Relaxed surfaces of In2V2O7 (Fd-3m)

Miller indices refer to the conventional cell with roughly a = 9.8 Å. A slab's termination, or an adsorbate's site, needn't be the most stable one. Unless it was free, the lattice is the bulk crystal's, which may come from another functional.

A (211) slab (24 In, 84 O and 24 V atoms, net moment 21.9 μB), relaxed in r2SCAN with the first 52 atoms held:
132
Lattice="6.9578 0 0 0 17.043 0 0 0 27.4418" pbc="T T F"
O 0.301 0.464 11.78
O 3.178 0.464 11.78
O 0.301 13.247 11.78
O 3.178 13.247 11.78
In 0 2.841 11.954
In 3.479 2.841 11.954
V 0 11.362 11.954
V 3.479 11.362 11.954
O 3.78 5.217 12.128
O 6.657 5.217 12.128
O 3.78 9.477 12.128
O 6.657 9.477 12.128
O 1.739 10.898 12.611
O 1.739 15.158 12.611
V 1.739 0 12.958
In 5.218 0 12.958
O 5.218 2.13 12.958
In 1.739 8.522 12.958
V 5.218 8.522 12.958
O 5.218 14.913 12.958
O 1.739 1.885 13.306
O 1.739 6.145 13.306
O 3.78 7.566 13.789
O 6.657 7.566 13.789
O 3.78 11.826 13.789
O 6.657 11.826 13.789
V 0 5.681 13.962
V 3.479 5.681 13.962
In 0 14.203 13.962
In 3.479 14.203 13.962
O 0.301 3.796 14.136
O 3.178 3.796 14.136
O 0.301 16.579 14.136
O 3.178 16.579 14.136
O 5.218 5.217 14.619
O 5.218 9.477 14.619
V 1.739 2.841 14.967
In 5.218 2.841 14.967
O 1.739 9.232 14.967
In 1.739 11.362 14.967
V 5.218 11.362 14.967
O 1.739 13.492 14.967
O 5.218 0.464 15.314
O 5.218 13.247 15.314
O 0.301 1.885 15.797
O 3.178 1.885 15.797
O 0.301 6.145 15.797
O 3.178 6.145 15.797
V 0 0 15.971
V 3.479 0 15.971
In 0 8.522 15.971
In 3.479 8.522 15.971
O 4.81 5.639 7.309
O 1.769 5.557 7.42
O 2.688 11.908 7.471
O 6.835 7.366 7.739
O 3.488 15.852 7.729
O 6.64 3.602 7.93
V 6.765 5.729 7.866
V 3.325 5.316 8.063
In 3.198 13.847 8.209
O 3.322 3.592 8.319
O 4.395 1.325 8.66
O 1.986 9.27 8.668
In 1.432 2.686 8.849
V 5.217 2.797 8.928
V 1.949 11.158 8.853
O 5.075 13.288 8.934
O 5.221 9.242 9.035
O 1.767 0.592 9.14
V 3.579 16.739 9.192
In 5.28 11.286 9.254
O 1.684 13.058 9.477
O 3.41 6.121 9.623
In 0.169 8.604 9.585
O 6.829 5.696 9.716
O 0.334 10.898 9.837
O 6.637 1.982 9.915
V 0.132 0.042 10.03
In 3.514 8.539 10.016
O 5.335 16.377 10.005
O 3.268 10.955 10.059
O 3.21 15.138 10.177
O 0.67 15.38 10.188
O 4.91 3.703 10.49
O 1.77 3.526 10.871
V 1.665 14.173 10.909
In 5.088 14.234 10.863
V 5.245 5.66 10.957
O 1.656 7.801 10.959
In 1.697 5.67 11.129
O 5.135 7.406 11.201
O 5.245 11.758 11.373
O 6.838 10.772 16.161
O 3.803 15.248 16.209
O 6.658 15.199 16.195
O 3.544 10.768 16.306
O 1.649 3.88 16.616
O 1.764 16.694 16.673
In 5.257 5.76 16.828
O 5.144 3.574 16.959
O 5.196 7.868 17.034
V 5.194 14.217 16.987
In 1.719 14.339 17.077
V 1.718 5.738 17.2
O 1.566 7.804 17.415
O 3.507 13.133 17.386
O 6.911 13.209 17.708
In 3.293 3.055 17.79
O 6.616 0.317 17.93
In 0.047 3.205 18.022
V 3.488 11.469 17.995
O 3.861 0.528 18.234
O 0.079 5.308 18.154
O 3.12 5.264 18.165
O 5.023 14.891 18.566
In 1.788 0.197 18.738
O 3.254 9.51 18.666
O 5.028 11.458 18.724
O 1.921 11.721 18.692
O 1.726 2.239 18.907
V 1.683 8.801 18.936
V 0.014 11.751 18.879
V 5.416 0.58 19.112
O 0.23 9.822 19.077
O 1.538 15.256 19.1
O 5.621 2.234 19.44
In 5.145 8.421 19.582
In 6.644 14.669 19.783
O 1.783 7.816 20.175
O 6.848 12.659 20.318
O 5.918 16.625 20.419

A (110) slab (12 In, 42 O and 12 V atoms, net moment 10.7 μB), relaxed in r2SCAN with the first 22 atoms held:
66
Lattice="6.9578 0 0 0 9.8398 0 0 0 23.5582" pbc="T T F"
O 0.301 1.23 10.759
O 3.178 1.23 10.759
O 3.78 8.61 10.759
O 6.657 8.61 10.759
V 1.739 2.46 11.06
In 5.218 2.46 11.06
In 1.739 7.38 11.06
V 5.218 7.38 11.06
O 0.301 3.69 11.361
O 3.178 3.69 11.361
O 3.78 6.15 11.361
O 6.657 6.15 11.361
In 0 0 12.799
In 3.479 0 12.799
O 5.218 1.23 12.799
O 1.739 1.656 12.799
O 5.218 4.116 12.799
V 0 4.92 12.799
V 3.479 4.92 12.799
O 1.739 5.724 12.799
O 5.218 8.184 12.799
O 1.739 8.61 12.799
O 0.362 3.418 6.964
O 3.117 3.418 6.964
O 3.841 6.422 6.964
O 6.596 6.422 6.964
In 5.218 2.35 7.46
In 1.739 7.49 7.46
V 1.739 2.714 7.638
V 5.218 7.126 7.638
O 0.524 1.197 8.048
O 2.955 1.197 8.048
O 4.003 8.643 8.048
O 6.434 8.643 8.048
V 0 0 9.162
V 3.479 0 9.162
O 5.218 0.813 9.317
O 1.739 3.459 9.265
O 5.218 3.687 9.275
O 1.739 6.153 9.275
O 5.218 6.381 9.265
O 1.739 9.027 9.317
In 0 4.92 9.515
In 3.479 4.92 9.515
O 0.315 3.663 14.187
O 3.164 3.663 14.187
O 3.794 6.177 14.187
O 6.643 6.177 14.187
In 5.218 2.575 14.474
In 1.739 7.265 14.474
V 1.739 2.488 14.72
V 5.218 7.351 14.72
O 0.084 1.295 14.966
O 3.395 1.295 14.966
O 3.563 8.545 14.966
O 6.874 8.545 14.966
In 0 4.92 15.999
In 3.479 4.92 15.999
O 5.218 3.792 16.222
O 1.739 6.048 16.222
V 0 0 16.256
V 3.479 0 16.256
O 1.739 3.27 16.284
O 5.218 6.569 16.284
O 5.218 0.096 16.839
O 1.739 9.744 16.839
